Relaxed surfaces of Ta2AsW2 (Imm2)

Miller indices refer to the conventional cell with roughly a = 3.3 Å, b = 3.3 Å, c = 31.3 Å. A slab's termination, or an adsorbate's site, needn't be the most stable one. Unless it was free, the lattice is the bulk crystal's, which may come from another functional.

A (001) slab (4 As, 8 Ta and 8 W atoms), relaxed in r2SCAN with the first 10 atoms held:
20
Lattice="4.6236 0 0 0.0187 4.6236 0 0 0 30.7482" pbc="T T F"
Ta 0 0 12.607
Ta 2.321 2.312 12.607
W 2.312 0 14.248
W 0.009 2.312 14.248
W 0 0 15.75
W 2.321 2.312 15.75
Ta 2.312 0 17.389
Ta 0.009 2.312 17.389
W 0 0 19
W 2.321 2.312 19
As 1.171 3.469 7.933
Ta 1.161 1.157 9.402
Ta 3.483 3.468 9.402
As 3.472 1.156 10.5
As 1.171 3.469 10.687
W 0.009 2.312 20.503
W 2.312 0 20.555
Ta 0 0 22.079
Ta 2.322 2.312 22.079
As 0.01 2.312 23.321

A (112) slab (10 As, 20 Ta and 20 W atoms), relaxed in r2SCAN with the first 16 atoms held:
50
Lattice="4.6236 0 0 -0.0093 16.016 0 0 0 25.5936" pbc="T T F"
W 0.019 13.37 10.876
Ta 2.33 15.026 11.118
As 0.028 0.126 11.281
Ta 0.028 5.229 12.025
W 2.34 6.853 12.262
W 0.028 8.34 12.479
Ta 1.189 1.91 12.709
Ta 2.34 9.961 12.715
As 3.5 3.048 12.875
W 0.028 11.556 12.948
W 2.34 13.036 13.164
Ta 0.028 14.692 13.406
As 2.34 15.809 13.568
Ta 2.349 4.895 14.313
W 0.037 6.52 14.55
W 2.349 8.006 14.766
As 3.395 3.604 7.882
Ta 0.053 5.98 7.853
W 2.346 7.601 7.939
W 0.029 8.983 8.149
Ta 2.338 10.613 8.215
Ta 1.08 2.473 8.278
As 2.352 0.224 8.42
W 0.022 12.168 8.545
W 2.329 13.568 8.718
Ta 0.023 15.165 8.843
Ta 2.347 5.465 9.637
W 0.025 7.177 10.079
Ta 3.409 2.159 10.209
W 2.341 8.684 10.262
Ta 0.028 10.29 10.493
As 1.13 3.369 10.579
W 2.339 11.862 10.705
Ta 0.035 9.624 14.957
Ta 3.534 1.568 15.112
As 1.219 2.675 15.239
W 2.342 11.205 15.19
W 0.037 12.708 15.436
Ta 2.347 14.393 15.779
As 0.044 15.458 15.991
Ta 4.547 4.662 16.413
W 2.321 6.297 16.699
W 0.029 7.691 16.879
Ta 2.348 9.274 17.237
Ta 1.535 1.03 17.323
W 0.027 10.857 17.342
W 2.328 12.237 17.584
As 3.778 2.301 17.742
Ta 0.012 13.734 17.927
As 2.332 14.797 18.57

A (110) slab (20 As, 40 Ta and 40 W atoms), relaxed in r2SCAN with the first 24 atoms held:
100
Lattice="4.6236 0 0 0 31.6965 0 0 0 26.4589" pbc="T T F"
Ta 1.17 3.11 12.074
As 3.482 4.261 12.074
Ta 3.482 18.959 12.074
As 1.17 20.109 12.074
Ta 0.019 0.011 13.229
As 2.33 1.139 13.229
Ta 2.33 6.296 13.229
W 0.019 7.937 13.229
W 2.33 9.439 13.229
Ta 0.019 11.078 13.229
W 2.33 12.69 13.229
W 0.019 14.186 13.229
Ta 2.33 15.859 13.229
As 0.019 16.987 13.229
Ta 0.019 22.144 13.229
W 2.33 23.786 13.229
W 0.019 25.288 13.229
Ta 2.33 26.926 13.229
W 0.019 28.538 13.229
W 2.33 30.034 13.229
Ta 3.491 3.11 14.385
As 1.179 4.261 14.385
Ta 1.179 18.959 14.385
As 3.491 20.109 14.385
As 1.056 20.149 7.164
Ta 3.385 18.919 7.59
As 0.02 16.708 8.058
As 2.371 0.907 8.186
Ta 2.322 15.659 8.61
Ta 0.062 31.439 8.63
Ta 0.019 11.088 8.682
W 4.622 14.082 8.731
Ta 2.344 26.901 8.684
W 2.363 29.898 8.746
W 0.025 8.069 8.843
W 2.333 9.467 8.847
W 2.324 12.674 8.79
W 2.379 23.882 8.82
W 0.04 25.277 8.839
W 0.039 28.489 8.79
Ta 0.159 22.246 8.851
Ta 2.338 6.443 9.006
As 1.008 4.11 9.441
Ta 1.083 18.908 9.573
As 3.454 20.135 9.728
Ta 3.283 2.969 9.762
Ta 2.357 0.054 10.848
As 0.049 1.148 10.808
Ta 0.009 15.9 10.832
As 2.316 17.02 10.829
Ta 0.033 6.219 10.86
W 2.316 14.218 10.922
W 0.029 30.046 10.939
W 2.327 7.96 11.021
W 0.02 9.474 10.982
Ta 2.33 11.098 10.983
W 0.015 12.69 10.965
Ta 2.358 22.126 10.958
W 0.039 23.784 11.004
W 2.345 25.302 10.984
Ta 0.027 26.926 10.98
W 2.343 28.523 10.965
W 0.022 23.808 15.438
Ta 4.615 6.278 15.5
W 2.31 7.936 15.455
W 0.004 9.454 15.475
Ta 2.322 11.078 15.479
W 0.007 12.675 15.494
W 2.32 14.197 15.52
W 2.33 25.323 15.477
Ta 0.019 26.946 15.476
W 2.334 28.538 15.494
W 0.033 30.066 15.537
Ta 2.34 0.052 15.626
As 0.033 1.172 15.63
Ta 4.615 15.903 15.611
Ta 2.316 22.067 15.599
As 2.3 16.997 15.651
As 3.519 4.287 16.731
Ta 3.69 18.818 16.697
Ta 1.266 3.059 16.886
As 1.341 19.959 17.018
Ta 0.011 22.292 17.453
Ta 2.19 6.398 17.608
W 4.594 8.034 17.639
W 2.309 9.429 17.62
W 2.324 23.917 17.616
W 0.016 25.315 17.611
W 2.31 12.641 17.669
W 4.61 14.05 17.713
W 0.025 28.522 17.669
W 2.35 29.93 17.728
Ta 0.005 11.053 17.775
Ta 2.287 15.591 17.829
Ta 2.33 26.936 17.777
Ta 0.027 31.507 17.849
As 4.602 16.755 18.273
As 2.329 0.86 18.401
Ta 3.588 3.071 18.869
As 1.293 4.3 19.295

A (112) slab (20 As, 40 Ta and 40 W atoms), relaxed in r2SCAN with the first 38 atoms held:
100
Lattice="9.2472 0 0 -0.0093 16.016 0 0 0 26.3379" pbc="T T F"
Ta 2.33 15.026 11.118
Ta 6.954 15.026 11.118
As 0.028 0.126 11.281
As 4.652 0.126 11.281
Ta 0.028 5.229 12.025
Ta 4.652 5.229 12.025
W 2.34 6.853 12.262
W 6.963 6.853 12.262
W 0.028 8.34 12.479
W 4.652 8.34 12.479
Ta 1.189 1.91 12.709
Ta 5.812 1.91 12.709
Ta 2.34 9.961 12.715
Ta 6.963 9.961 12.715
As 3.5 3.048 12.875
As 8.124 3.048 12.875
W 0.028 11.556 12.948
W 4.652 11.556 12.948
W 2.34 13.036 13.164
W 6.963 13.036 13.164
Ta 0.028 14.692 13.406
Ta 4.652 14.692 13.406
As 2.34 15.809 13.568
As 6.963 15.809 13.568
Ta 2.349 4.895 14.313
Ta 6.973 4.895 14.313
W 0.037 6.52 14.55
W 4.661 6.52 14.55
W 2.349 8.006 14.766
W 6.973 8.006 14.766
Ta 3.51 1.576 14.997
Ta 8.133 1.576 14.997
Ta 0.037 9.627 15.003
Ta 4.661 9.627 15.003
As 1.198 2.715 15.163
As 5.821 2.715 15.163
W 2.349 11.222 15.236
W 6.973 11.222 15.236
As 7.957 3.624 7.918
As 3.382 3.657 7.923
Ta 0.055 5.975 7.895
W 2.336 7.602 7.98
W 6.991 7.608 8.013
W 0.031 8.996 8.17
W 4.657 8.999 8.151
Ta 2.341 10.593 8.242
Ta 6.957 10.599 8.24
Ta 5.606 2.366 8.252
Ta 1.076 2.475 8.283
As 2.347 0.229 8.388
As 6.987 0.203 8.457
W 0.026 12.166 8.549
W 4.636 12.189 8.56
W 2.314 13.581 8.723
W 6.959 13.565 8.728
Ta 0.029 15.151 8.846
Ta 4.643 15.182 8.841
Ta 2.388 5.479 9.673
Ta 7.02 5.51 9.808
W 4.661 7.156 10.01
W 0.042 7.193 10.097
Ta 8.013 2.144 10.216
Ta 3.39 2.155 10.201
W 2.351 8.673 10.272
W 6.963 8.682 10.281
As 5.736 3.358 10.527
Ta 0.031 10.295 10.504
Ta 4.65 10.27 10.48
As 1.114 3.37 10.577
W 2.339 11.862 10.71
W 6.958 11.862 10.711
W 0.016 13.375 10.898
W 4.636 13.373 10.892
W 0.051 12.713 15.447
W 4.673 12.711 15.44
Ta 2.369 14.391 15.779
Ta 6.983 14.397 15.776
As 0.045 15.472 15.982
As 4.688 15.491 15.968
Ta 4.718 4.671 16.484
Ta 8.939 4.66 16.459
W 2.325 6.293 16.73
W 6.913 6.357 16.707
W 0.008 7.709 16.917
W 4.676 7.717 16.91
Ta 2.349 9.234 17.247
Ta 1.661 0.94 17.282
Ta 6.346 0.991 17.276
Ta 2.123 3.768 17.275
Ta 6.973 9.304 17.259
W 0.052 10.864 17.378
W 4.659 10.871 17.377
W 2.354 12.24 17.611
W 6.968 12.254 17.61
As 8.584 2.295 17.741
As 4.02 2.108 17.795
Ta 0.046 13.743 17.925
Ta 4.663 13.76 17.918
As 2.364 14.756 18.623
As 6.985 14.785 18.592

A (114) slab (10 As, 20 Ta and 20 W atoms), relaxed in r2SCAN with the first 20 atoms held:
50
Lattice="4.6236 0 0 2.2932 16.5089 0 0 0 26.7714" pbc="T T F"
W 4.652 10.239 11.46
Ta 2.349 3.454 11.889
W 2.34 11.675 11.879
Ta 3.51 0.072 12.106
W 4.661 5.03 12.348
Ta 4.652 13.282 12.348
As 1.198 1.177 12.428
As 2.34 14.365 12.664
W 2.349 6.472 12.769
Ta 4.661 8.045 13.228
W 2.349 9.592 13.679
Ta 4.67 2.807 14.108
W 4.661 11.028 14.098
Ta 3.5 15.934 14.325
As 3.519 0.529 14.648
W 2.358 4.383 14.568
Ta 2.349 12.635 14.567
As 4.661 13.718 14.883
W 4.67 5.824 14.988
Ta 2.358 7.397 15.447
Ta 2.377 4.711 8.016
W 4.682 6.264 8.221
W 2.35 7.669 8.56
Ta 4.66 9.293 8.851
W 2.344 10.809 9.385
W 4.657 12.191 9.75
Ta 4.737 4.02 9.826
As 3.404 1.786 9.858
As 4.696 14.903 9.914
Ta 1.097 0.646 10.017
Ta 2.371 13.744 10.129
W 2.369 5.682 10.289
W 4.669 7.139 10.627
Ta 2.349 8.692 11.06
W 4.666 8.918 15.856
Ta 2.294 2.307 16.134
W 2.359 10.366 16.304
W 4.646 3.857 16.66
Ta 5.837 15.203 16.694
Ta 4.665 11.983 16.863
W 2.36 5.212 17.047
As 3.515 16.45 17.001
As 2.358 12.987 17.199
Ta 4.675 6.707 17.626
W 2.357 8.263 17.957
W 4.658 9.593 18.364
Ta 3.863 14.38 18.722
Ta 2.34 11.039 18.904
As 6.122 15.087 19.503
As 4.655 11.964 19.675

A (110) slab (10 As, 20 Ta and 20 W atoms), relaxed in r2SCAN with the first 20 atoms held:
50
Lattice="4.6236 0 0 -2.3118 15.8482 0 0 0 25.303" pbc="T T F"
Ta 2.321 0.011 10.918
As 0.009 1.139 10.918
Ta 0.009 6.296 10.918
W 2.321 7.937 10.918
W 0.009 9.439 10.918
Ta 2.321 11.078 10.918
W 0.009 12.69 10.918
W 2.321 14.186 10.918
Ta 1.17 3.11 12.074
As 3.482 4.261 12.074
Ta 0.019 0.011 13.229
As 2.33 1.139 13.229
Ta 2.33 6.296 13.229
W 0.019 7.937 13.229
W 2.33 9.439 13.229
Ta 0.019 11.078 13.229
W 2.33 12.69 13.229
W 0.019 14.186 13.229
Ta 3.491 3.11 14.385
As 1.179 4.261 14.385
As 3.341 4.25 7.165
Ta 1.022 3.037 7.609
As 2.329 0.867 8.12
Ta 0.012 11.079 8.636
Ta 2.32 15.678 8.649
W 2.319 12.672 8.749
W 0.001 14.088 8.725
Ta 2.438 6.389 8.792
W 0.035 8.032 8.758
W 2.33 9.436 8.774
Ta 3.41 3.028 9.597
As 1.151 4.276 9.735
W 2.328 7.951 15.433
W 0.013 9.463 15.469
Ta 2.325 11.082 15.473
W 0.009 12.678 15.492
W 2.323 14.196 15.521
Ta 2.306 0.054 15.611
As -0.009 1.147 15.648
Ta -0.003 6.21 15.589
Ta 1.379 2.966 16.699
As 3.653 4.106 17.018
Ta 2.308 6.425 17.442
W 0.003 8.051 17.609
W 2.322 9.452 17.612
W 2.315 12.646 17.669
W -0.007 14.053 17.711
Ta 0.012 11.063 17.772
Ta 2.291 15.593 17.83
As 2.293 0.907 18.277

A (105) slab (8 As, 16 Ta and 16 W atoms), relaxed in r2SCAN with the first 13 atoms held:
40
Lattice="3.276 0 0 -1.638 17.8242 0 0 0 26.4626" pbc="T T F"
As 1.638 0.802 11.57
As 0 15.104 11.592
Ta 0 8.357 11.788
W 1.638 6.153 12.489
Ta 1.638 13.355 12.526
Ta 1.638 16.857 12.494
W 0 11.12 13.21
W 0 4.071 13.252
Ta 1.638 1.865 13.951
W 1.638 9.043 13.976
As 0 13.611 14.493
As 0 17.133 14.471
Ta 0 6.864 14.689
W 0 6.881 7.768
Ta 1.638 4.904 8.34
As 0 16.581 8.429
As 1.638 2.313 8.476
W 1.638 11.958 8.461
Ta 0 9.885 8.926
Ta 0 0.526 9.522
W 1.638 7.668 9.645
Ta 1.638 14.915 9.596
W 0 12.627 10.312
W 0 5.568 10.438
Ta 1.638 3.305 11.005
W 1.638 10.538 11.138
W 1.638 4.687 15.329
Ta 1.638 11.863 15.575
Ta 1.638 15.385 15.564
W 0 2.615 16.077
W 0 9.632 16.141
Ta 1.638 0.53 16.684
W 1.638 7.484 16.796
Ta 0 5.318 17.592
As 0 11.894 17.749
As 0 15.901 17.747
Ta 1.638 13.885 17.819
W 1.638 3.201 17.983
Ta 1.638 9.986 18.503
W 0 7.99 18.75

A (015) slab (8 As, 16 Ta and 16 W atoms), relaxed in r2SCAN with the first 15 atoms held:
40
Lattice="3.2628 0 0 1.6314 17.8393 0 0 0 26.7322" pbc="T T F"
W 3.263 5.814 11.32
Ta 3.263 12.998 11.295
Ta 3.263 16.58 11.287
As 1.631 1.244 11.838
Ta 1.631 7.998 12.035
W 3.263 10.205 12.738
Ta 3.263 2.998 12.775
As 1.631 16.31 13.271
W 1.631 5.237 13.462
W 1.631 12.292 13.503
Ta 1.631 0.245 14.198
W 3.263 7.318 14.23
Ta 3.263 14.502 14.205
As 1.631 2.748 14.748
Ta 1.631 9.502 14.945
As 1.631 13.23 7.193
W 1.631 9.314 8.045
Ta 3.263 14.781 8.431
Ta 3.263 11.572 8.552
W 3.263 4.337 8.67
As 3.263 17.421 8.69
Ta 1.631 6.452 9.108
Ta 3.263 1.321 9.802
W 3.263 8.697 9.889
As 1.631 14.787 10.404
W 1.631 3.686 10.52
W 1.631 10.818 10.67
W 3.263 11.654 15.58
Ta 3.263 4.504 15.852
W 1.631 13.71 16.315
As 3.263 0.064 16.384
W 1.631 6.716 16.391
Ta 3.263 15.835 16.739
Ta 1.631 1.992 17.086
W 3.263 8.866 17.057
Ta 1.631 11.044 17.875
As 1.631 4.308 18.086
W 3.263 13.181 18.222
Ta 3.263 6.294 18.65
W 1.631 8.349 18.992

A (217) slab (16 As, 32 Ta and 32 W atoms), relaxed in r2SCAN with the first 32 atoms held:
80
Lattice="7.3194 0 0 0.7154 16.6521 0 0 0 26.5467" pbc="T T F"
Ta 2.17 7.005 11.194
As 5.091 14.166 11.186
W 4.363 8.789 11.386
Ta 7.284 15.485 11.528
As 5.102 0.933 11.618
W 6.557 10.442 11.62
Ta 1.431 12.229 11.811
Ta 7.296 2.231 11.966
W 2.17 4.048 12.147
W 4.363 5.696 12.383
Ta 6.557 7.454 12.583
As 2.158 14.614 12.576
W 1.431 9.237 12.775
Ta 4.352 15.933 12.918
As 2.17 1.381 13.007
W 3.624 10.891 13.009
Ta 5.818 12.677 13.2
Ta 4.363 2.679 13.356
W 6.557 4.496 13.537
W 1.431 6.144 13.773
Ta 3.624 7.902 13.973
As 6.545 15.062 13.966
W 5.818 9.685 14.165
Ta 1.419 16.381 14.307
As 6.557 1.829 14.397
W 0.692 11.339 14.399
Ta 2.885 13.125 14.59
Ta 1.431 3.127 14.746
W 3.624 4.944 14.927
W 5.818 6.592 15.163
Ta 0.692 8.35 15.363
As 3.613 15.51 15.355
W 0.763 9.131 7.785
As 5.066 12.06 7.83
Ta 2.684 10.892 8.101
As 4.483 16.578 8.409
W 5.837 4.322 8.49
Ta 0.689 6.104 8.561
W 2.782 7.939 8.751
Ta 5.664 14.339 8.824
W 4.956 9.564 8.964
Ta 5.664 1.533 9.174
Ta 7.262 11.346 9.176
W 0.658 3.257 9.542
As 0.814 13.813 9.509
W 2.826 4.811 9.691
As 0.638 0.592 9.773
Ta 5.072 6.582 9.792
W 7.267 8.335 10.038
Ta 2.983 15.191 10.134
Ta 2.899 1.675 10.445
W 2.123 9.992 10.373
Ta 4.319 11.847 10.493
W 5.07 3.608 10.753
W 7.276 5.28 11.047
W 2.899 10.108 15.504
W 5.128 11.735 15.732
Ta 5.105 0.169 15.846
As 3.609 2.317 15.84
Ta 7.303 13.514 15.907
Ta 5.88 3.495 16.313
W 0.704 5.385 16.293
W 2.896 7.073 16.496
Ta 5.083 8.799 16.753
W 7.366 10.538 16.879
W 2.256 12.139 17.025
As 0.727 15.865 16.978
Ta 2.14 0.618 17.082
Ta 4.425 13.876 17.098
As 0.831 2.72 17.559
Ta 2.949 4.229 17.589
W 5.172 5.94 17.623
W 7.374 7.543 17.811
Ta 2.19 9.275 18.027
W 4.336 11.049 18.016
Ta 6.089 1.32 18.145
As 4.837 16.247 18.41
Ta 7.405 4.829 18.798
W 2.153 6.459 18.845
As 5.02 3.621 19.01

A (123) slab (16 As, 32 Ta and 32 W atoms), relaxed in r2SCAN with the first 30 atoms held:
80
Lattice="7.3017 0 0 0.7231 15.9996 0 0 0 26.365" pbc="T T F"
W 2.94 13.248 11.28
As 3.674 3.216 11.368
W 5.132 8.446 11.354
As 2.217 0.023 11.665
W 5.132 11.665 11.8
Ta 5.867 1.976 11.935
W 7.325 6.858 11.873
Ta 5.132 14.805 12.235
Ta 7.325 9.969 12.304
Ta 2.217 5.131 12.373
W 7.325 13.047 12.73
As 0.759 3.015 12.818
W 2.217 8.245 12.804
As 7.325 15.822 13.115
W 4.409 6.657 13.323
W 2.217 11.465 13.25
Ta 2.951 1.775 13.385
Ta 2.217 14.604 13.685
Ta 6.602 4.93 13.823
Ta 4.409 9.768 13.754
W 4.409 12.846 14.18
As 5.144 2.814 14.268
W 6.602 8.044 14.254
As 4.409 15.621 14.565
W 6.602 11.264 14.7
Ta 7.337 1.574 14.835
W 1.493 6.456 14.773
Ta 6.602 14.403 15.135
Ta 1.493 9.567 15.204
Ta 3.686 4.73 15.273
As 1.877 15.463 6.886
W 6.473 12.188 7.745
Ta 6.567 14.875 7.751
W 1.461 7.514 7.913
As 2.111 3.541 8.076
Ta 1.415 10.555 8.136
Ta 3.573 5.769 8.451
W 1.407 13.535 8.505
Ta 7.284 0.964 8.6
W 3.541 8.829 8.648
Ta 4.157 2.413 9.019
W 3.598 12.059 9.011
W 5.787 7.309 9.097
Ta 3.424 15.328 9.191
Ta 5.82 10.326 9.446
As 6.536 3.329 9.62
Ta 0.821 5.496 9.596
W 5.79 13.422 9.851
As 5.029 0.192 9.972
W 0.738 8.649 9.998
Ta 1.521 2.173 10.391
W 0.714 11.823 10.43
W 2.936 7.061 10.54
Ta 0.703 15.066 10.677
Ta 5.184 5.246 10.834
Ta 2.934 10.171 10.912
W 3.682 7.881 15.637
W 1.5 12.665 15.594
As 2.226 2.542 15.681
W 3.687 11.082 16.127
As 1.51 15.455 16.087
W 5.898 6.304 16.151
Ta 4.424 1.349 16.428
Ta 0.784 4.495 16.614
Ta 5.874 9.393 16.675
Ta 3.721 14.235 16.694
W 5.94 12.416 16.975
W 0.825 7.646 17.071
As 6.705 2.245 17.464
W 2.978 6.06 17.533
W 0.876 10.855 17.498
Ta 5.161 4.347 17.7
As 5.906 15.098 17.747
Ta 1.797 1.052 17.833
Ta 2.985 9.127 17.943
Ta 0.821 13.834 17.956
W 5.103 7.337 18.275
W 2.861 12.222 18.319
As 2.778 3.538 18.407
As 2.821 14.874 19.245
